Relaxed surfaces of SrV2O5 (Pmmn)

Miller indices refer to the conventional cell with roughly a = 3.7 Å, b = 11.4 Å, c = 5.1 Å. A slab's termination, or an adsorbate's site, needn't be the most stable one. Unless it was free, the lattice is the bulk crystal's, which may come from another functional.

A (021) slab (30 O, 6 Sr and 12 V atoms, net moment 4 μB), relaxed in r2SCAN+U:
48
Lattice="3.7062 0 0 0 15.207 0 0 0 27.9605" pbc="T T F"
O 0.92 12.862 7.978
O 0.92 0.304 8.593
V 0.92 13.914 9.167
O 0.92 3.381 9.433
O 0.921 6.375 9.443
Sr 2.773 1.565 9.648
V 2.773 6.955 9.71
O 2.773 14.062 9.795
O 2.773 8.63 10.23
V 0.92 4.699 10.44
Sr 0.92 10.107 10.723
O 2.774 5.303 10.796
O 0.92 12.826 10.833
O 0.92 1.206 11.479
V 2.773 13.065 11.452
O 2.773 11.227 11.936
O 0.92 3.932 12.211
V 0.92 2.137 12.843
O 2.773 13.982 12.817
O 0.92 6.942 13.198
Sr 2.773 5.044 13.37
O 0.92 9.899 13.371
O 2.774 2.391 13.479
V 2.773 10.503 13.695
V 0.92 8.178 14.283
O 0.92 1.081 14.5
O 2.773 8.782 14.607
Sr 0.92 13.636 14.611
O 2.773 11.738 14.782
V 2.774 1.335 15.135
O 0.92 4.701 15.165
O 2.773 14.749 15.77
O 0.92 7.456 16.044
O 2.774 2.268 16.499
V 0.92 5.619 16.529
O 2.773 5.858 17.149
O 0.921 13.38 17.185
Sr 2.773 8.577 17.254
V 2.774 13.983 17.541
O 0.92 10.053 17.749
O 0.92 4.621 18.186
Sr 0.921 1.909 18.331
V 0.92 11.727 18.271
O 2.774 0.094 18.549
O 2.774 12.306 18.537
V 2.773 4.768 18.814
O 2.773 3.17 19.385
O 2.773 5.817 20.006

A (101) slab (40 O, 8 Sr and 16 V atoms), relaxed in r2SCAN+U:
64
Lattice="6.3325 0 0 0 11.2158 0 0 0 26.2" pbc="T T F"
O 4.677 2.803 7.702
O 4.915 10.565 7.944
O 4.918 6.249 7.957
O 1.937 6.839 8.118
O 1.932 9.98 8.122
V 5.147 1.062 8.374
Sr 2.177 2.8 8.387
V 5.141 4.526 8.378
Sr 6.308 8.402 8.675
V 3.277 6.641 9.007
V 3.275 10.175 9.008
O 0.282 1.381 9.134
O 0.286 4.215 9.128
O 3.555 0.933 9.359
O 3.548 4.668 9.359
O 3.936 8.41 9.372
O 2.43 2.799 10.813
O 2.737 6.433 10.915
O 2.738 10.386 10.914
O 6.149 6.93 10.988
O 6.149 9.891 10.99
V 3.071 1.063 11.26
Sr 0.022 2.802 11.306
V 3.066 4.538 11.259
Sr 4.167 8.41 11.863
V 1.1 6.68 11.99
V 1.1 10.139 11.992
O 4.406 1.306 12.195
O 4.402 4.295 12.192
O 1.48 0.816 12.34
O 1.473 4.785 12.336
O 1.73 8.41 12.455
O 0.25 2.799 13.753
O 0.506 6.429 13.869
O 0.5 10.393 13.869
O 3.915 6.923 14.019
O 3.908 9.905 14.014
V 0.883 1.072 14.218
V 0.875 4.532 14.215
Sr 4.146 2.802 14.346
Sr 1.963 8.399 14.897
V 5.251 6.678 14.952
V 5.241 10.15 14.95
O 2.166 1.318 15.218
O 2.16 4.28 15.214
O 5.579 0.822 15.3
O 5.571 4.782 15.286
O 5.892 8.419 15.402
O 4.379 2.793 16.836
O 4.777 6.546 16.85
O 4.74 10.276 16.858
O 1.692 6.98 17.078
O 1.722 9.836 17.074
V 5.051 1.043 17.201
V 5.025 4.575 17.205
Sr 2.009 2.878 17.542
V 3.192 6.765 17.826
Sr 6.149 8.404 17.817
V 3.158 10.191 17.859
O 0.071 1.232 18.072
O 0.028 4.38 18.109
O 3.403 4.985 18.206
O 3.41 0.662 18.301
O 3.649 8.399 18.551

A (111) slab (40 O, 8 Sr and 16 V atoms), relaxed in r2SCAN+U:
64
Lattice="6.3325 0 0 2.1691 11.6114 0 0 0 27.3435" pbc="T T F"
O 5.878 8.567 8.03
O 4.147 0.148 8.465
O 1.592 6.557 8.482
O 0.725 0.686 8.575
V 7.326 8.289 8.756
Sr 4.359 10.305 8.88
O 6.806 4.022 9.049
O 1.954 9.788 9.236
V 5.464 0.063 9.413
V 0.965 2.352 9.392
Sr 4.327 3.978 9.758
V 1.076 5.688 10.021
O 2.459 2.322 10.179
O 5.694 1.841 10.257
O 7.042 7.567 10.49
O 4.107 8.049 10.622
O 2.381 5.135 10.893
O 5.717 5.58 11.155
O 7.055 11.347 11.315
O 4.116 10.886 11.353
V 5.389 7.516 11.494
Sr 2.16 9.219 11.823
V 5.207 1.518 12.111
O 4.573 3.322 12.099
O 6.052 9.074 12.395
V 5.435 10.854 12.351
Sr 2.165 3.189 12.602
V 5.223 4.885 12.959
O 3.644 0.987 13.126
O 6.54 1.52 13.081
O 4.853 6.781 13.218
O 1.943 7.215 13.547
O 6.548 4.399 13.807
O 3.638 4.833 14.136
O 4.847 10.627 14.228
O 1.952 10.093 14.272
V 3.268 6.729 14.395
Sr 6.326 8.425 14.753
V 3.056 0.76 15.003
O 2.439 2.54 14.959
V 3.284 10.096 15.243
O 3.919 8.292 15.255
Sr 6.331 2.395 15.531
V 3.102 4.098 15.86
O 1.436 0.267 16.039
O 4.375 0.728 16.001
O 2.774 6.034 16.199
O 6.11 6.479 16.461
O 4.384 3.565 16.732
O 1.449 4.047 16.863
O 2.796 9.773 17.096
O 6.032 9.291 17.176
V 7.415 5.926 17.333
Sr 4.164 7.636 17.596
V 3.026 11.551 17.941
V 7.525 9.261 17.964
O 6.537 1.825 18.118
O 1.685 7.592 18.305
Sr 4.132 1.308 18.475
V 1.165 3.325 18.598
O 7.766 10.928 18.78
O 6.899 5.057 18.872
O 4.344 11.465 18.888
O 2.613 3.046 19.323

A (031) slab (40 O, 8 Sr and 16 V atoms, net moment 4 μB), relaxed in r2SCAN+U with the first 30 atoms held:
64
Lattice="3.7062 0 0 0 19.0546 0 0 0 29.154" pbc="T T F"
V 0.927 2.262 11.878
Sr 2.78 5.251 11.91
V 0.927 8.454 12.097
O 2.78 15.134 12.168
O 2.78 9.106 12.272
O 2.78 2.629 12.445
O 2.78 17.968 12.387
O 0.927 1.522 13.687
O 0.927 5.238 13.745
O 0.927 14.099 13.86
O 0.927 8.072 13.963
V 2.78 14.751 14.035
Sr 0.927 17.954 14.222
V 2.78 1.889 14.254
O 0.927 11.144 14.356
O 2.78 16.212 14.798
V 0.927 6.413 14.9
Sr 2.78 9.402 14.932
V 0.927 12.605 15.119
O 2.78 0.23 15.191
O 2.78 13.257 15.294
O 2.78 3.064 15.409
O 2.78 6.78 15.467
O 0.927 5.673 16.709
O 0.927 9.389 16.767
O 0.927 18.25 16.882
O 0.927 12.223 16.986
V 2.78 18.902 17.057
Sr 0.927 3.051 17.244
V 2.78 6.04 17.276
O 0.92 16.005 7.82
O 0.917 18.707 8.02
O 0.907 2.806 8.323
Sr 2.765 1.087 8.82
V 0.921 17.221 8.837
V 0.774 4.264 9.135
O 2.806 4.847 9.154
O 2.773 17.464 9.431
O 0.924 1.095 10.715
O 0.922 16.417 10.674
O 0.926 9.884 10.753
O 0.951 3.924 10.949
V 2.78 10.489 10.875
O 2.779 12.24 11.052
Sr 0.926 13.765 11.217
V 2.777 16.792 11.242
O 0.927 6.97 11.357
O 2.779 1.331 17.798
V 0.929 10.564 17.912
Sr 2.78 13.591 17.938
O 0.927 15.116 18.102
O 2.756 4.379 18.203
V 0.927 16.867 18.278
O 2.782 7.207 18.439
O 2.779 17.472 18.401
O 2.783 10.94 18.48
O 0.932 9.894 19.722
O 0.901 3.453 19.996
V 2.932 4.037 20.016
Sr 0.942 7.214 20.334
V 2.786 10.136 20.317
O 2.799 5.494 20.829
O 2.789 8.65 21.134
O 2.786 11.351 21.334
